Relaxed structures from a DFT study of the aqueous cleavage of the Ge-O bond of Ge(OH)3-OSiH3 (a cluster model of SiGe's oxide) by HF; 3 further explicit waters

They can include metastable forms and fragments. Learned potentials proposed many of the starting structures.

The reactants' complex (1 F, 1 Ge, 13 H, 7 O and 1 Si atoms, singlet), relaxed in B3LYP-D4 in a continuum of water:
23
pbc="F F F"
O -0.299 -0.442 -1.357
Ge 0.346 -1.303 0.082
O -0.684 -1.102 1.496
O 2.002 -0.722 0.277
O 0.406 -3.035 -0.213
Si 0.829 -4.091 -1.412
F 1.82 1.966 0.641
O -1.98 2.924 0.585
O -0.357 1.434 2.363
O 0.118 2.213 -0.967
H -1.233 -0.647 -1.532
H -0.61 -0.171 1.854
H 2.029 0.251 0.442
H -0.005 -3.862 -2.618
H 2.259 -3.924 -1.768
H 0.594 -5.455 -0.888
H 1.018 2.12 -0.145
H -2.136 3.87 0.738
H -2.843 2.562 0.324
H -1.001 1.97 1.852
H 0.499 1.642 1.938
H -0.684 2.529 -0.47
H -0.088 1.275 -1.223

The products' complex (1 F, 1 Ge, 13 H, 7 O and 1 Si atoms, singlet), relaxed in B3LYP-D4 in a continuum of water:
23
pbc="F F F"
O 2.136 1.499 -0.933
Ge 2.346 0.297 0.323
O 1.852 -1.294 -0.302
O 1.715 0.647 1.922
O -0.893 0.082 1.911
Si -1.485 -1.465 1.855
F 4.087 0.276 0.569
O -0.282 -1.284 -2.095
O -1.865 1.946 0.333
O -0.381 1.399 -1.885
H 1.21 1.513 -1.307
H 1.756 -1.963 0.398
H 0.737 0.448 1.969
H -2.541 -1.663 2.879
H -0.351 -2.375 2.141
H -2.051 -1.756 0.515
H 0.487 -1.378 -1.489
H 0.03 -1.617 -2.951
H -0.425 0.423 -2.075
H -1.399 1.785 -0.525
H -1.313 0.789 1.331
H -2.809 1.838 0.137
H -0.562 1.85 -2.724

An intermediate (1 F, 1 Ge, 13 H, 7 O and 1 Si atoms, singlet), relaxed in B3LYP-D4 in a continuum of water:
23
pbc="F F F"
O 1.494 1.92 -1.175
Ge 1.011 0.746 0.084
O -0.543 0.93 0.971
O 0.049 -0.196 -1.359
O 1.926 -0.765 0.332
Si 3.121 -1.151 1.406
F 1.948 1.637 1.408
O -2.922 -0.079 0.138
O -1.371 -2.253 -0.548
O -2.103 1.017 -2.261
H 2.029 2.626 -0.779
H -0.408 1.401 1.809
H -0.393 -1.049 -1.049
H 4.33 -0.316 1.2
H 2.661 -1.008 2.809
H 3.464 -2.57 1.151
H -0.7 0.342 -1.771
H -2.135 0.335 0.57
H -3.669 0.056 0.74
H -1.013 -2.704 0.232
H -2.08 -1.661 -0.203
H -2.074 1.987 -2.237
H -2.623 0.753 -1.468

An intermediate (1 F, 1 Ge, 13 H, 7 O and 1 Si atoms, singlet), relaxed in B3LYP-D4 in a continuum of water:
23
pbc="F F F"
O 0.122 -2.919 -0.427
Ge -0.586 -1.273 -0.601
O -0.124 -0.219 -2.001
O -1.806 -0.671 0.595
O 0.816 -0.554 0.431
Si 2.145 -1.3 1.068
F -1.991 -1.981 -1.635
O 0.582 1.97 0.75
O 0.32 2.436 -1.745
O -1.799 1.812 1.658
H -0.423 -3.568 -0.898
H -0.726 -0.396 -2.743
H -2.695 -0.921 0.295
H 2.986 -1.926 0.018
H 2.936 -0.237 1.739
H 1.777 -2.325 2.075
H -1.883 0.876 1.335
H 0.733 0.956 0.659
H 0.505 2.287 -0.226
H 1.142 2.685 -2.195
H 0.183 1.472 -1.942
H -0.357 2.034 1.165
H -1.858 1.763 2.625

An intermediate (1 F, 1 Ge, 13 H, 7 O and 1 Si atoms, singlet), relaxed in B3LYP-D4 in a continuum of water:
23
pbc="F F F"
O 0.035 -2.663 -1.093
Ge -0.85 -1.113 -0.93
O -0.605 0.198 -2.145
O -1.807 -0.745 0.52
O 0.864 -0.485 -0.075
Si 2.319 -1.32 0.081
F -2.335 -1.76 -1.805
O 0.727 1.791 0.89
O -0.772 2.76 -1.131
O -0.849 0.619 2.79
H -0.497 -3.316 -1.573
H -1.281 0.121 -2.838
H -1.323 -0.32 1.26
H 2.833 -1.703 -1.249
H 3.241 -0.354 0.722
H 2.146 -2.502 0.949
H -0.352 0.14 3.473
H 0.83 0.511 0.322
H 0.171 2.279 0.226
H -0.31 3.374 -1.723
H -0.726 1.881 -1.579
H 0.138 1.587 1.652
H -1.599 1.02 3.257
